Relaxed structures from a DFT study of O3 adsorbed on Rh(111) precovered with 4.0 Cl per nm²

They can include metastable forms and reference structures, such as a clean host or a free molecule. Learned potentials proposed many of the starting structures, and made any amorphous part.

A slab (Cl4O3Rh64), relaxed in rev-vdW-DF2 with the first 32 atoms held:
71
Lattice="10.7803 0 0 -5.3901 9.336 0 0 0 22.5" pbc="T T F"
Rh 0 1.556 6
Rh 2.695 1.556 6
Rh 5.39 1.556 6
Rh 8.085 1.556 6
Rh -1.347 3.89 6
Rh 1.347 3.89 6
Rh 4.043 3.89 6
Rh 6.738 3.89 6
Rh -2.695 6.224 6
Rh 0 6.224 6
Rh 2.695 6.224 6
Rh 5.39 6.224 6
Rh -4.043 8.558 6
Rh -1.348 8.558 6
Rh 1.348 8.558 6
Rh 4.043 8.558 6
Rh 1.347 0.778 8.2
Rh 4.043 0.778 8.2
Rh 6.738 0.778 8.2
Rh 9.433 0.778 8.2
Rh 0 3.112 8.2
Rh 2.695 3.112 8.2
Rh 5.39 3.112 8.2
Rh 8.085 3.112 8.2
Rh -1.347 5.446 8.2
Rh 1.347 5.446 8.2
Rh 4.043 5.446 8.2
Rh 6.738 5.446 8.2
Rh -2.695 7.78 8.2
Rh 0 7.78 8.2
Rh 2.695 7.78 8.2
Rh 5.39 7.78 8.2
Rh 1.354 2.328 10.348
Rh 8.097 0.015 10.361
Rh 4.056 2.325 10.379
Rh 6.716 2.328 10.387
Rh 9.419 2.355 10.375
Rh 0 4.66 10.375
Rh 2.699 4.677 10.375
Rh 5.384 4.662 10.433
Rh 8.073 4.672 10.365
Rh -4.028 6.995 10.378
Rh -1.349 7.027 10.384
Rh 1.335 6.997 10.357
Rh 4.053 6.996 10.352
Rh -2.688 9.334 10.425
Rh 0.016 9.332 10.362
Rh 5.388 9.33 10.379
Rh -0.033 1.543 12.51
Rh 2.627 1.548 12.532
Rh -1.312 3.872 12.532
Rh 1.335 3.916 12.534
Rh -2.691 6.239 12.541
Rh 0.002 6.236 12.53
Rh 1.377 8.531 12.542
Rh 5.357 1.504 12.602
Rh 8.072 1.577 12.565
Rh 4.045 3.932 12.562
Rh 6.702 3.864 12.58
Rh 2.705 6.237 12.582
Rh 5.442 6.195 12.578
Rh -4.072 8.565 12.573
Rh -1.344 8.598 12.607
Rh 4.018 8.587 12.578
O 2.676 7.778 13.841
Cl 2.646 3.132 14.396
Cl -1.26 5.588 14.423
O 5.077 0.942 14.473
Cl 7.574 2.784 14.539
O -1.078 9.14 14.471
Cl 6.02 7.425 14.554

A slab (Cl4O3Rh64), relaxed in rev-vdW-DF2 with the first 32 atoms held:
71
Lattice="10.7803 0 0 -5.3901 9.336 0 0 0 22.5" pbc="T T F"
Rh 0 1.556 6
Rh 2.695 1.556 6
Rh 5.39 1.556 6
Rh 8.085 1.556 6
Rh -1.347 3.89 6
Rh 1.347 3.89 6
Rh 4.043 3.89 6
Rh 6.738 3.89 6
Rh -2.695 6.224 6
Rh 0 6.224 6
Rh 2.695 6.224 6
Rh 5.39 6.224 6
Rh -4.043 8.558 6
Rh -1.348 8.558 6
Rh 1.348 8.558 6
Rh 4.043 8.558 6
Rh 1.347 0.778 8.2
Rh 4.043 0.778 8.2
Rh 6.738 0.778 8.2
Rh 9.433 0.778 8.2
Rh 0 3.112 8.2
Rh 2.695 3.112 8.2
Rh 5.39 3.112 8.2
Rh 8.085 3.112 8.2
Rh -1.347 5.446 8.2
Rh 1.347 5.446 8.2
Rh 4.043 5.446 8.2
Rh 6.738 5.446 8.2
Rh -2.695 7.78 8.2
Rh 0 7.78 8.2
Rh 2.695 7.78 8.2
Rh 5.39 7.78 8.2
Rh 1.327 6.994 10.341
Rh 0.008 0 10.354
Rh 1.338 2.329 10.369
Rh 4.057 2.326 10.379
Rh 6.726 2.317 10.401
Rh 9.416 2.359 10.374
Rh 0.008 4.673 10.39
Rh 2.693 4.675 10.361
Rh 5.372 4.671 10.405
Rh 8.079 4.674 10.352
Rh -4.029 6.997 10.378
Rh -1.342 7.02 10.404
Rh 4.041 7.013 10.39
Rh -2.682 9.333 10.418
Rh 0.008 9.327 10.358
Rh 2.7 9.331 10.357
Rh 2.641 1.547 12.529
Rh -0.011 1.577 12.534
Rh 8.042 1.578 12.547
Rh -1.374 3.888 12.533
Rh 1.332 3.88 12.526
Rh 6.707 3.869 12.52
Rh -2.709 6.217 12.536
Rh 1.374 8.561 12.535
Rh 4.046 8.568 12.513
Rh 5.385 1.53 12.634
Rh 4.059 3.92 12.565
Rh 0.021 6.237 12.646
Rh 2.726 6.225 12.582
Rh 5.398 6.205 12.581
Rh -4.036 8.54 12.571
Rh -1.37 8.622 12.623
O 1.445 7.058 13.818
Cl 9.397 0.887 14.406
Cl 2.657 3.125 14.401
O 5.086 0.96 14.492
Cl -1.499 5.312 14.459
O -1.073 9.154 14.478
Cl 6.06 7.365 14.556

A slab (Cl4O3Rh64), relaxed in rev-vdW-DF2 with the first 32 atoms held:
71
Lattice="10.7803 0 0 -5.3901 9.336 0 0 0 22.5" pbc="T T F"
Rh 0 1.556 6
Rh 2.695 1.556 6
Rh 5.39 1.556 6
Rh 8.085 1.556 6
Rh -1.347 3.89 6
Rh 1.347 3.89 6
Rh 4.043 3.89 6
Rh 6.738 3.89 6
Rh -2.695 6.224 6
Rh 0 6.224 6
Rh 2.695 6.224 6
Rh 5.39 6.224 6
Rh -4.043 8.558 6
Rh -1.348 8.558 6
Rh 1.348 8.558 6
Rh 4.043 8.558 6
Rh 1.347 0.778 8.2
Rh 4.043 0.778 8.2
Rh 6.738 0.778 8.2
Rh 9.433 0.778 8.2
Rh 0 3.112 8.2
Rh 2.695 3.112 8.2
Rh 5.39 3.112 8.2
Rh 8.085 3.112 8.2
Rh -1.347 5.446 8.2
Rh 1.347 5.446 8.2
Rh 4.043 5.446 8.2
Rh 6.738 5.446 8.2
Rh -2.695 7.78 8.2
Rh 0 7.78 8.2
Rh 2.695 7.78 8.2
Rh 5.39 7.78 8.2
Rh 10.776 0.001 10.342
Rh 8.075 0.003 10.4
Rh -1.344 2.337 10.369
Rh 1.345 2.329 10.381
Rh 4.035 2.349 10.363
Rh 6.727 2.325 10.368
Rh -2.699 4.678 10.366
Rh -0.016 4.672 10.388
Rh 2.684 4.679 10.352
Rh 5.401 4.665 10.371
Rh -1.347 7.017 10.376
Rh 1.349 7.015 10.419
Rh 4.036 7.014 10.369
Rh 6.738 7 10.411
Rh -2.695 9.331 10.356
Rh 0.004 9.331 10.363
Rh 8.049 1.537 12.521
Rh -1.317 3.873 12.541
Rh 1.342 3.867 12.519
Rh 4.024 3.901 12.532
Rh 6.715 3.881 12.539
Rh 2.667 6.219 12.546
Rh 5.427 6.214 12.542
Rh 4.046 8.57 12.538
Rh 0.035 1.556 12.556
Rh 2.692 1.586 12.582
Rh 5.373 1.56 12.578
Rh -0.005 6.231 12.564
Rh -2.691 6.267 12.567
Rh -4.077 8.55 12.557
Rh -1.355 8.585 12.589
Rh 1.384 8.533 12.7
O 4.016 0.829 13.832
Cl 10.77 0.002 14.45
Cl 8.029 3.051 14.4
Cl 4.045 5.44 14.406
Cl -1.338 6.3 14.541
O 1.518 8.525 14.626
O 0.522 8.641 15.408

A slab (Cl4O3Rh64), relaxed in rev-vdW-DF2 with the first 32 atoms held:
71
Lattice="10.7803 0 0 -5.3901 9.336 0 0 0 22.5" pbc="T T F"
Rh 0 1.556 6
Rh 2.695 1.556 6
Rh 5.39 1.556 6
Rh 8.085 1.556 6
Rh -1.347 3.89 6
Rh 1.347 3.89 6
Rh 4.043 3.89 6
Rh 6.738 3.89 6
Rh -2.695 6.224 6
Rh 0 6.224 6
Rh 2.695 6.224 6
Rh 5.39 6.224 6
Rh -4.043 8.558 6
Rh -1.348 8.558 6
Rh 1.348 8.558 6
Rh 4.043 8.558 6
Rh 1.347 0.778 8.2
Rh 4.043 0.778 8.2
Rh 6.738 0.778 8.2
Rh 9.433 0.778 8.2
Rh 0 3.112 8.2
Rh 2.695 3.112 8.2
Rh 5.39 3.112 8.2
Rh 8.085 3.112 8.2
Rh -1.347 5.446 8.2
Rh 1.347 5.446 8.2
Rh 4.043 5.446 8.2
Rh 6.738 5.446 8.2
Rh -2.695 7.78 8.2
Rh 0 7.78 8.2
Rh 2.695 7.78 8.2
Rh 5.39 7.78 8.2
Rh 1.345 2.341 10.349
Rh -1.343 7.007 10.343
Rh 0 0.01 10.368
Rh 5.388 0.008 10.404
Rh 4.046 2.337 10.353
Rh 6.734 2.334 10.365
Rh 9.416 2.333 10.377
Rh 0 4.681 10.365
Rh 2.696 4.67 10.407
Rh 5.384 4.684 10.375
Rh 8.079 4.66 10.414
Rh -4.039 6.996 10.35
Rh 1.363 6.999 10.417
Rh 4.032 6.998 10.363
Rh -2.699 9.329 10.381
Rh 2.701 9.327 10.367
Rh 2.68 1.53 12.511
Rh 0.012 1.564 12.537
Rh 5.346 1.554 12.537
Rh -1.383 3.881 12.543
Rh 1.369 3.888 12.533
Rh 4.019 3.919 12.536
Rh -0.012 6.243 12.547
Rh 8.1 1.529 12.555
Rh 6.743 3.927 12.559
Rh -2.667 6.205 12.554
Rh 5.407 6.239 12.575
Rh 4.063 8.548 12.582
Rh -4.042 8.576 12.582
Rh -1.384 8.57 12.564
Rh 1.374 8.57 12.551
Rh 2.653 6.207 12.703
O 5.421 7.781 13.832
Cl -0.007 3.113 14.4
Cl 5.342 3.184 14.407
Cl -1.346 7.027 14.447
Cl 7.441 0.371 14.544
O 2.556 6.11 14.628
O 3.163 6.906 15.411

A slab (Cl4O3Rh64), relaxed in rev-vdW-DF2 with the first 32 atoms held:
71
Lattice="10.7803 0 0 -5.3901 9.336 0 0 0 22.5" pbc="T T F"
Rh 0 1.556 6
Rh 2.695 1.556 6
Rh 5.39 1.556 6
Rh 8.085 1.556 6
Rh -1.347 3.89 6
Rh 1.347 3.89 6
Rh 4.043 3.89 6
Rh 6.738 3.89 6
Rh -2.695 6.224 6
Rh 0 6.224 6
Rh 2.695 6.224 6
Rh 5.39 6.224 6
Rh -4.043 8.558 6
Rh -1.348 8.558 6
Rh 1.348 8.558 6
Rh 4.043 8.558 6
Rh 1.347 0.778 8.2
Rh 4.043 0.778 8.2
Rh 6.738 0.778 8.2
Rh 9.433 0.778 8.2
Rh 0 3.112 8.2
Rh 2.695 3.112 8.2
Rh 5.39 3.112 8.2
Rh 8.085 3.112 8.2
Rh -1.347 5.446 8.2
Rh 1.347 5.446 8.2
Rh 4.043 5.446 8.2
Rh 6.738 5.446 8.2
Rh -2.695 7.78 8.2
Rh 0 7.78 8.2
Rh 2.695 7.78 8.2
Rh 5.39 7.78 8.2
Rh 1.346 2.334 10.342
Rh 1.348 6.997 10.33
Rh 0.013 9.329 10.349
Rh 2.711 0 10.398
Rh 8.102 0.004 10.399
Rh 4.055 2.33 10.371
Rh 6.727 2.325 10.381
Rh 9.421 2.341 10.354
Rh -2.697 4.686 10.378
Rh -0.002 4.664 10.408
Rh 2.689 4.677 10.368
Rh 5.392 4.657 10.412
Rh -1.348 7.029 10.399
Rh 4.034 6.994 10.356
Rh 6.732 6.998 10.367
Rh -5.379 9.324 10.388
Rh -0.012 1.542 12.507
Rh 2.638 1.56 12.52
Rh 1.301 3.877 12.543
Rh 5.362 6.202 12.548
Rh 1.371 8.57 12.542
Rh 5.38 1.541 12.597
Rh 8.082 1.526 12.553
Rh -1.339 3.91 12.556
Rh 4.043 3.903 12.552
Rh 6.704 3.897 12.554
Rh -2.712 6.236 12.571
Rh -0.06 6.198 12.574
Rh -4.047 8.563 12.575
Rh -1.34 8.636 12.608
Rh 4.063 8.582 12.562
Rh 2.673 6.221 12.653
O 1.195 7.041 13.783
Cl 2.646 3.122 14.4
Cl 8.076 3.106 14.402
O 5.146 1.001 14.467
Cl 4.161 7.136 14.49
O -1.029 9.216 14.468
Cl -3.317 7.358 14.555

A slab (Cl4O3Rh64), relaxed in rev-vdW-DF2 with the first 32 atoms held:
71
Lattice="10.7803 0 0 -5.3901 9.336 0 0 0 27.5" pbc="T T F"
Rh 0 1.556 6
Rh 2.695 1.556 6
Rh 5.39 1.556 6
Rh 8.085 1.556 6
Rh -1.347 3.89 6
Rh 1.347 3.89 6
Rh 4.043 3.89 6
Rh 6.738 3.89 6
Rh -2.695 6.224 6
Rh 0 6.224 6
Rh 2.695 6.224 6
Rh 5.39 6.224 6
Rh -4.043 8.558 6
Rh -1.348 8.558 6
Rh 1.348 8.558 6
Rh 4.043 8.558 6
Rh 1.347 0.778 8.2
Rh 4.043 0.778 8.2
Rh 6.738 0.778 8.2
Rh 9.433 0.778 8.2
Rh 0 3.112 8.2
Rh 2.695 3.112 8.2
Rh 5.39 3.112 8.2
Rh 8.085 3.112 8.2
Rh -1.347 5.446 8.2
Rh 1.347 5.446 8.2
Rh 4.043 5.446 8.2
Rh 6.738 5.446 8.2
Rh -2.695 7.78 8.2
Rh 0 7.78 8.2
Rh 2.695 7.78 8.2
Rh 5.39 7.78 8.2
Rh 1.354 2.328 10.349
Rh 8.098 0.009 10.361
Rh 4.055 2.327 10.378
Rh 6.715 2.328 10.381
Rh 9.421 2.349 10.355
Rh -0.007 4.656 10.396
Rh 2.694 4.676 10.377
Rh 5.386 4.663 10.432
Rh 8.076 4.676 10.365
Rh -4.028 6.995 10.381
Rh -1.349 7.027 10.389
Rh 1.331 6.993 10.357
Rh 4.05 6.993 10.351
Rh -2.687 9.334 10.426
Rh 0.015 9.331 10.363
Rh 5.39 9.326 10.376
Rh -0.025 1.539 12.505
Rh 2.632 1.554 12.532
Rh 8.076 1.555 12.533
Rh -1.32 3.86 12.537
Rh 1.325 3.919 12.543
Rh 1.378 8.537 12.54
Rh 5.369 1.524 12.601
Rh 4.047 3.935 12.563
Rh 6.703 3.881 12.564
Rh -2.675 6.247 12.559
Rh -0.015 6.232 12.554
Rh 2.697 6.237 12.581
Rh 5.445 6.197 12.58
Rh -4.068 8.568 12.571
Rh -1.334 8.619 12.611
Rh 4.021 8.581 12.58
O 2.669 7.778 13.839
Cl 7.928 2.966 14.431
Cl 2.647 3.139 14.396
O 5.102 0.989 14.471
Cl -1.274 5.984 14.526
Cl 5.941 7.473 14.548
O -1.044 9.181 14.475

A slab (Cl4O3Rh64), relaxed in rev-vdW-DF2 with the first 32 atoms held:
71
Lattice="10.7803 0 0 -5.3901 9.336 0 0 0 27.5" pbc="T T F"
Rh 0 1.556 6
Rh 2.695 1.556 6
Rh 5.39 1.556 6
Rh 8.085 1.556 6
Rh -1.347 3.89 6
Rh 1.347 3.89 6
Rh 4.043 3.89 6
Rh 6.738 3.89 6
Rh -2.695 6.224 6
Rh 0 6.224 6
Rh 2.695 6.224 6
Rh 5.39 6.224 6
Rh -4.043 8.558 6
Rh -1.348 8.558 6
Rh 1.348 8.558 6
Rh 4.043 8.558 6
Rh 1.347 0.778 8.2
Rh 4.043 0.778 8.2
Rh 6.738 0.778 8.2
Rh 9.433 0.778 8.2
Rh 0 3.112 8.2
Rh 2.695 3.112 8.2
Rh 5.39 3.112 8.2
Rh 8.085 3.112 8.2
Rh -1.347 5.446 8.2
Rh 1.347 5.446 8.2
Rh 4.043 5.446 8.2
Rh 6.738 5.446 8.2
Rh -2.695 7.78 8.2
Rh 0 7.78 8.2
Rh 2.695 7.78 8.2
Rh 5.39 7.78 8.2
Rh 1.328 6.993 10.341
Rh 0.009 -0.001 10.354
Rh 1.339 2.328 10.369
Rh 4.058 2.325 10.379
Rh 6.727 2.316 10.4
Rh 9.417 2.358 10.374
Rh 0.009 4.673 10.39
Rh 2.693 4.674 10.361
Rh 5.373 4.67 10.405
Rh 8.08 4.673 10.352
Rh -4.028 6.996 10.378
Rh -1.341 7.019 10.404
Rh 4.042 7.012 10.39
Rh -2.681 9.332 10.418
Rh 0.008 9.327 10.358
Rh 2.701 9.33 10.357
Rh 2.642 1.546 12.529
Rh -0.01 1.576 12.534
Rh 8.043 1.576 12.547
Rh -1.373 3.886 12.533
Rh 1.333 3.878 12.526
Rh 6.709 3.868 12.52
Rh -2.708 6.215 12.537
Rh 1.375 8.56 12.534
Rh 4.047 8.567 12.513
Rh 5.387 1.528 12.633
Rh 4.061 3.918 12.565
Rh 0.023 6.236 12.646
Rh 2.728 6.223 12.582
Rh 5.399 6.204 12.581
Rh -4.035 8.538 12.571
Rh -1.369 8.62 12.623
O 1.448 7.057 13.818
Cl 9.398 0.884 14.405
Cl 2.659 3.123 14.401
O 5.09 0.957 14.491
Cl -1.495 5.311 14.459
O -1.072 9.153 14.478
Cl 6.064 7.363 14.556

A slab (Cl4O3Rh64), relaxed in rev-vdW-DF2 with the first 32 atoms held:
71
Lattice="10.7803 0 0 -5.3901 9.336 0 0 0 27.5" pbc="T T F"
Rh 0 1.556 6
Rh 2.695 1.556 6
Rh 5.39 1.556 6
Rh 8.085 1.556 6
Rh -1.347 3.89 6
Rh 1.347 3.89 6
Rh 4.043 3.89 6
Rh 6.738 3.89 6
Rh -2.695 6.224 6
Rh 0 6.224 6
Rh 2.695 6.224 6
Rh 5.39 6.224 6
Rh -4.043 8.558 6
Rh -1.348 8.558 6
Rh 1.348 8.558 6
Rh 4.043 8.558 6
Rh 1.347 0.778 8.2
Rh 4.043 0.778 8.2
Rh 6.738 0.778 8.2
Rh 9.433 0.778 8.2
Rh 0 3.112 8.2
Rh 2.695 3.112 8.2
Rh 5.39 3.112 8.2
Rh 8.085 3.112 8.2
Rh -1.347 5.446 8.2
Rh 1.347 5.446 8.2
Rh 4.043 5.446 8.2
Rh 6.738 5.446 8.2
Rh -2.695 7.78 8.2
Rh 0 7.78 8.2
Rh 2.695 7.78 8.2
Rh 5.39 7.78 8.2
Rh 10.776 0.001 10.341
Rh 8.074 0.003 10.401
Rh -1.344 2.337 10.369
Rh 1.345 2.329 10.381
Rh 4.035 2.349 10.363
Rh 6.727 2.325 10.368
Rh -2.699 4.678 10.366
Rh -0.016 4.673 10.388
Rh 2.684 4.679 10.352
Rh 5.402 4.665 10.37
Rh -1.347 7.017 10.375
Rh 1.349 7.015 10.419
Rh 4.036 7.014 10.369
Rh 6.737 7 10.41
Rh -2.695 9.331 10.357
Rh 0.003 9.331 10.364
Rh 8.049 1.537 12.521
Rh -1.317 3.874 12.54
Rh 1.342 3.867 12.519
Rh 4.024 3.901 12.532
Rh 6.715 3.882 12.539
Rh 2.667 6.219 12.545
Rh 5.427 6.214 12.542
Rh 4.047 8.57 12.537
Rh 0.035 1.556 12.556
Rh 2.691 1.587 12.581
Rh 5.373 1.56 12.579
Rh -0.005 6.231 12.564
Rh -2.691 6.266 12.566
Rh -4.077 8.55 12.557
Rh -1.354 8.584 12.591
Rh 1.387 8.532 12.701
O 4.015 0.831 13.831
Cl 10.77 0.002 14.45
Cl 8.035 3.058 14.399
Cl 4.046 5.44 14.406
Cl -1.339 6.33 14.541
O 1.527 8.518 14.627
O 0.536 8.666 15.409

A slab (Cl4O3Rh64), relaxed in rev-vdW-DF2 with the first 32 atoms held:
71
Lattice="10.7803 0 0 -5.3901 9.336 0 0 0 27.5" pbc="T T F"
Rh 0 1.556 6
Rh 2.695 1.556 6
Rh 5.39 1.556 6
Rh 8.085 1.556 6
Rh -1.347 3.89 6
Rh 1.347 3.89 6
Rh 4.043 3.89 6
Rh 6.738 3.89 6
Rh -2.695 6.224 6
Rh 0 6.224 6
Rh 2.695 6.224 6
Rh 5.39 6.224 6
Rh -4.043 8.558 6
Rh -1.348 8.558 6
Rh 1.348 8.558 6
Rh 4.043 8.558 6
Rh 1.347 0.778 8.2
Rh 4.043 0.778 8.2
Rh 6.738 0.778 8.2
Rh 9.433 0.778 8.2
Rh 0 3.112 8.2
Rh 2.695 3.112 8.2
Rh 5.39 3.112 8.2
Rh 8.085 3.112 8.2
Rh -1.347 5.446 8.2
Rh 1.347 5.446 8.2
Rh 4.043 5.446 8.2
Rh 6.738 5.446 8.2
Rh -2.695 7.78 8.2
Rh 0 7.78 8.2
Rh 2.695 7.78 8.2
Rh 5.39 7.78 8.2
Rh 1.344 2.337 10.349
Rh -1.358 7.007 10.343
Rh 5.383 0.011 10.411
Rh 10.778 0.002 10.382
Rh 6.737 2.334 10.361
Rh 9.42 2.334 10.362
Rh 4.048 2.356 10.39
Rh -0.008 4.682 10.359
Rh 2.678 4.669 10.36
Rh 5.39 4.68 10.379
Rh 8.079 4.663 10.414
Rh 1.341 7.005 10.389
Rh 4.035 7.009 10.366
Rh 6.72 6.982 10.391
Rh -2.699 9.328 10.384
Rh 2.698 9.329 10.364
Rh 2.697 1.537 12.515
Rh 8.101 1.528 12.531
Rh 0.024 1.568 12.525
Rh -1.363 3.884 12.538
Rh 1.369 3.886 12.529
Rh 4.029 3.911 12.547
Rh -0.004 6.239 12.548
Rh 1.357 8.554 12.538
Rh 5.367 1.567 12.569
Rh 6.773 3.863 12.568
Rh -2.663 6.194 12.559
Rh 2.641 6.194 12.559
Rh -4.018 8.578 12.573
Rh -1.374 8.569 12.563
Rh 5.419 6.162 12.688
Rh 4.049 8.567 12.651
O 5.483 7.81 13.829
O 4.316 5.107 14.243
Cl 0.003 3.108 14.4
O 3.146 5.847 14.438
Cl 6.087 2.705 14.545
Cl -1.324 7.02 14.45
Cl 2.564 9.197 14.509

A slab (Cl4O3Rh64), relaxed in rev-vdW-DF2 with the first 32 atoms held:
71
Lattice="10.7803 0 0 -5.3901 9.336 0 0 0 27.5" pbc="T T F"
Rh 0 1.556 6
Rh 2.695 1.556 6
Rh 5.39 1.556 6
Rh 8.085 1.556 6
Rh -1.347 3.89 6
Rh 1.347 3.89 6
Rh 4.043 3.89 6
Rh 6.738 3.89 6
Rh -2.695 6.224 6
Rh 0 6.224 6
Rh 2.695 6.224 6
Rh 5.39 6.224 6
Rh -4.043 8.558 6
Rh -1.348 8.558 6
Rh 1.348 8.558 6
Rh 4.043 8.558 6
Rh 1.347 0.778 8.2
Rh 4.043 0.778 8.2
Rh 6.738 0.778 8.2
Rh 9.433 0.778 8.2
Rh 0 3.112 8.2
Rh 2.695 3.112 8.2
Rh 5.39 3.112 8.2
Rh 8.085 3.112 8.2
Rh -1.347 5.446 8.2
Rh 1.347 5.446 8.2
Rh 4.043 5.446 8.2
Rh 6.738 5.446 8.2
Rh -2.695 7.78 8.2
Rh 0 7.78 8.2
Rh 2.695 7.78 8.2
Rh 5.39 7.78 8.2
Rh 1.346 2.334 10.341
Rh 1.349 6.996 10.33
Rh 0.013 9.328 10.35
Rh 2.711 -0.001 10.399
Rh 8.102 0.003 10.399
Rh 4.055 2.33 10.371
Rh 6.727 2.325 10.381
Rh 9.422 2.341 10.354
Rh -2.697 4.686 10.378
Rh -0.002 4.664 10.408
Rh 2.69 4.677 10.368
Rh 5.392 4.657 10.412
Rh -1.348 7.029 10.399
Rh 4.034 6.994 10.356
Rh 6.732 6.998 10.367
Rh -5.378 9.324 10.388
Rh -0.012 1.542 12.507
Rh 2.639 1.56 12.519
Rh 1.301 3.877 12.542
Rh 5.362 6.202 12.549
Rh 1.371 8.57 12.542
Rh 5.38 1.542 12.598
Rh 8.083 1.526 12.553
Rh -1.339 3.91 12.556
Rh 4.044 3.903 12.552
Rh 6.705 3.898 12.554
Rh -2.711 6.236 12.57
Rh -0.06 6.198 12.574
Rh -4.046 8.563 12.575
Rh -1.338 8.637 12.609
Rh 4.064 8.581 12.563
Rh 2.673 6.221 12.653
O 1.195 7.041 13.782
Cl 2.648 3.121 14.399
Cl 8.076 3.106 14.402
O 5.145 1.004 14.468
Cl 4.162 7.139 14.491
O -1.021 9.213 14.468
Cl -3.315 7.357 14.555

A slab (Cl4O3Rh64), relaxed in rev-vdW-DF2 with the first 32 atoms held:
71
Lattice="10.7803 0 0 -5.3901 9.336 0 0 0 27.5" pbc="T T F"
Rh 0 1.556 6
Rh 2.695 1.556 6
Rh 5.39 1.556 6
Rh 8.085 1.556 6
Rh -1.347 3.89 6
Rh 1.347 3.89 6
Rh 4.043 3.89 6
Rh 6.738 3.89 6
Rh -2.695 6.224 6
Rh 0 6.224 6
Rh 2.695 6.224 6
Rh 5.39 6.224 6
Rh -4.043 8.558 6
Rh -1.348 8.558 6
Rh 1.348 8.558 6
Rh 4.043 8.558 6
Rh 1.347 0.778 8.2
Rh 4.043 0.778 8.2
Rh 6.738 0.778 8.2
Rh 9.433 0.778 8.2
Rh 0 3.112 8.2
Rh 2.695 3.112 8.2
Rh 5.39 3.112 8.2
Rh 8.085 3.112 8.2
Rh -1.347 5.446 8.2
Rh 1.347 5.446 8.2
Rh 4.043 5.446 8.2
Rh 6.738 5.446 8.2
Rh -2.695 7.78 8.2
Rh 0 7.78 8.2
Rh 2.695 7.78 8.2
Rh 5.39 7.78 8.2
Rh 1.344 2.341 10.346
Rh 9.423 2.342 10.349
Rh 1.349 7.002 10.345
Rh 0.008 0.011 10.373
Rh 4.041 2.33 10.355
Rh 6.732 2.331 10.351
Rh -0.007 4.681 10.368
Rh 2.698 4.658 10.409
Rh 5.387 4.672 10.368
Rh 8.081 4.67 10.427
Rh -1.351 6.999 10.364
Rh 4.046 6.988 10.386
Rh 6.722 6.988 10.386
Rh -2.712 9.32 10.386
Rh -0.005 9.335 10.422
Rh 2.703 9.325 10.398
Rh -0.009 1.577 12.516
Rh 2.695 1.562 12.508
Rh 8.072 1.555 12.51
Rh 1.376 3.889 12.543
Rh 4.015 3.896 12.548
Rh 0.011 6.234 12.541
Rh 5.391 1.531 12.556
Rh -1.379 3.905 12.559
Rh 6.763 3.898 12.555
Rh -2.672 6.211 12.565
Rh 2.682 6.222 12.556
Rh 5.378 6.229 12.572
Rh -4.088 8.608 12.576
Rh -1.36 8.583 12.553
Rh 1.361 8.572 12.565
Rh 4.041 8.595 12.56
O 5.24 8.632 14.246
Cl -0.015 3.118 14.401
Cl 5.381 3.098 14.397
O 5.277 6.288 14.532
Cl 1.401 7.018 14.45
Cl -2.33 7.597 14.498
O 5.215 7.538 15.168
